Relaxed structures: In0.125Ga0.875N/Al0.9375Ga0.0625N on GaN(0001)

Each layer is strained to the substrate's lattice, and an alloy is one quasirandom cell.

A superlattice of the two layers (Al23Ga21In4N48), relaxed in r2SCAN:
96
Lattice="6.364 0 0 -3.182 5.5114 0 0 0 30.6153" pbc="T T T"
N 1.691 0.877 0.603
N 4.673 0.877 0.603
N 0 3.785 0.629
N 3.182 3.669 0.654
In 0 1.828 1.341
Ga 3.182 1.833 1.323
Ga -1.598 4.611 1.292
Ga 1.598 4.611 1.292
N -1.684 4.656 3.248
N 1.684 4.656 3.248
N 3.182 1.836 3.324
N 0 1.74 3.445
Ga 3.182 3.687 3.945
Ga 1.6 0.907 4.005
Ga 4.764 0.907 4.005
In 0 3.716 4.037
N 3.182 3.675 5.934
N 1.597 0.904 5.979
N 4.767 0.905 5.979
N 0 3.673 6.153
Ga 0 1.811 6.645
Ga 3.182 1.842 6.596
Ga -1.615 4.591 6.651
Ga 1.615 4.591 6.651
N 0 1.826 8.617
N 3.182 1.848 8.554
N -1.61 4.59 8.599
N 1.61 4.59 8.599
Ga 1.612 0.915 9.206
Ga 4.752 0.915 9.206
Ga 0 3.688 9.2
Ga 3.182 3.663 9.242
N 1.695 0.874 11.141
N 4.669 0.874 11.141
N 3.182 3.662 11.207
N 0 3.782 11.159
Ga -1.597 4.607 11.818
Ga 1.597 4.607 11.818
In 0 1.824 11.863
Ga 3.182 1.828 11.862
N -1.687 4.656 13.775
N 1.687 4.656 13.775
N 3.182 1.835 13.857
N 0 1.736 13.973
Ga 1.601 0.905 14.538
Ga 4.763 0.905 14.538
Ga 3.182 3.686 14.484
In 0 3.716 14.552
N 1.6 0.904 16.516
N 4.764 0.904 16.516
N 3.182 3.674 16.486
N 0 3.675 16.677
Al 0 1.815 17.094
Al 3.182 1.835 17.075
Al -1.605 4.592 17.116
Al 1.605 4.592 17.116
N 0 1.819 18.98
N 3.182 1.838 18.97
N -1.606 4.594 18.997
N 1.606 4.594 18.997
Al 1.59 0.918 19.549
Al 4.774 0.918 19.549
Al 0 3.667 19.523
Al 3.182 3.669 19.563
N 1.591 0.921 21.43
N 4.773 0.921 21.43
N 0 3.669 21.416
N 3.182 3.67 21.444
Al 0 1.838 21.994
Al 3.182 1.831 21.996
Al -1.585 4.593 21.985
Al 1.584 4.593 21.985
N 0 1.838 23.887
N 3.182 1.794 23.877
N -1.553 4.615 23.869
N 1.553 4.615 23.869
Al 1.588 0.919 24.455
Al 4.775 0.919 24.455
Al 0 3.673 24.455
Ga 3.182 3.677 24.451
N 1.588 0.921 26.346
N 4.776 0.921 26.346
N 0 3.675 26.345
N 3.182 3.678 26.39
Al 0 1.841 26.921
Al 3.182 1.838 26.908
Al -1.588 4.596 26.914
Al 1.588 4.596 26.914
N 0 1.843 28.819
N 3.182 1.846 28.784
N -1.594 4.594 28.796
N 1.594 4.594 28.796
Al 1.61 0.917 29.35
Al 4.754 0.917 29.35
Al 0 3.696 29.364
Al 3.182 3.673 29.364

A superlattice of the two layers (Al23Ga22In3N48), relaxed in r2SCAN:
96
Lattice="6.364 0 0 -3.182 5.5114 0 0 0 30.6153" pbc="T T T"
N 0 1.732 0.625
N -1.683 4.649 0.625
N 1.683 4.649 0.625
N 3.182 1.839 0.684
Ga 1.582 0.917 1.327
Ga 4.782 0.917 1.327
Ga 3.182 3.686 1.322
In 0 3.677 1.367
N 1.585 0.921 3.312
N 4.779 0.921 3.312
N 3.182 3.681 3.299
N 0 3.676 3.489
Ga 3.182 1.844 3.937
Ga 0 1.821 4.008
Ga -1.612 4.604 3.99
Ga 1.612 4.604 3.99
N 3.182 1.851 5.904
N -1.607 4.599 5.946
N 1.608 4.599 5.946
N 0 1.834 5.98
Ga 1.613 0.921 6.569
Ga 4.751 0.921 6.569
Ga 0 3.697 6.56
Ga 3.182 3.67 6.592
N 1.694 0.877 8.509
N 4.67 0.877 8.509
N 0 3.788 8.523
N 3.182 3.667 8.568
In 0 1.831 9.237
Ga 3.182 1.833 9.232
Ga -1.597 4.61 9.192
Ga 1.597 4.61 9.192
N 3.182 1.834 11.234
N -1.684 4.653 11.156
N 1.684 4.653 11.156
N 0 1.738 11.351
Ga 1.6 0.904 11.916
Ga 4.764 0.904 11.916
Ga 3.182 3.684 11.861
In 0 3.715 11.951
N 1.6 0.899 13.894
N 4.764 0.899 13.894
N 3.182 3.669 13.86
N 0 3.67 14.071
Ga 3.182 1.833 14.531
Ga 0 1.803 14.552
Ga -1.613 4.589 14.578
Ga 1.613 4.589 14.578
N 0 1.817 16.52
N 3.182 1.834 16.509
N -1.605 4.59 16.538
N 1.605 4.59 16.538
Al 1.59 0.915 17.082
Al 4.774 0.915 17.082
Al 0 3.663 17.058
Al 3.182 3.665 17.096
N 1.591 0.917 18.969
N 4.773 0.917 18.969
N 0 3.666 18.954
N 3.182 3.666 18.982
Al 0 1.835 19.535
Al 3.182 1.828 19.538
Al -1.585 4.589 19.528
Al 1.585 4.589 19.528
N 0 1.835 21.431
N 3.182 1.793 21.421
N -1.554 4.611 21.415
N 1.554 4.611 21.415
Al 1.589 0.916 22.002
Al 4.775 0.916 22.002
Al 0 3.671 22.002
Ga 3.182 3.674 22.007
N 1.59 0.916 23.895
N 4.774 0.916 23.895
N 0 3.674 23.894
N 3.182 3.675 23.955
Al 0 1.837 24.463
Al 3.182 1.829 24.468
Al -1.584 4.595 24.476
Al 1.584 4.595 24.476
N 0 1.84 26.355
N 3.182 1.833 26.351
N -1.586 4.594 26.364
N 1.586 4.594 26.364
Al 1.595 0.922 26.919
Al 4.769 0.922 26.919
Al 0 3.674 26.938
Al 3.182 3.67 26.915
N 1.597 0.926 28.803
N 4.767 0.926 28.803
N 0 3.673 28.835
N 3.182 3.667 28.8
Al 0 1.82 29.368
Al 3.182 1.839 29.388
Al -1.607 4.604 29.367
Al 1.607 4.604 29.367
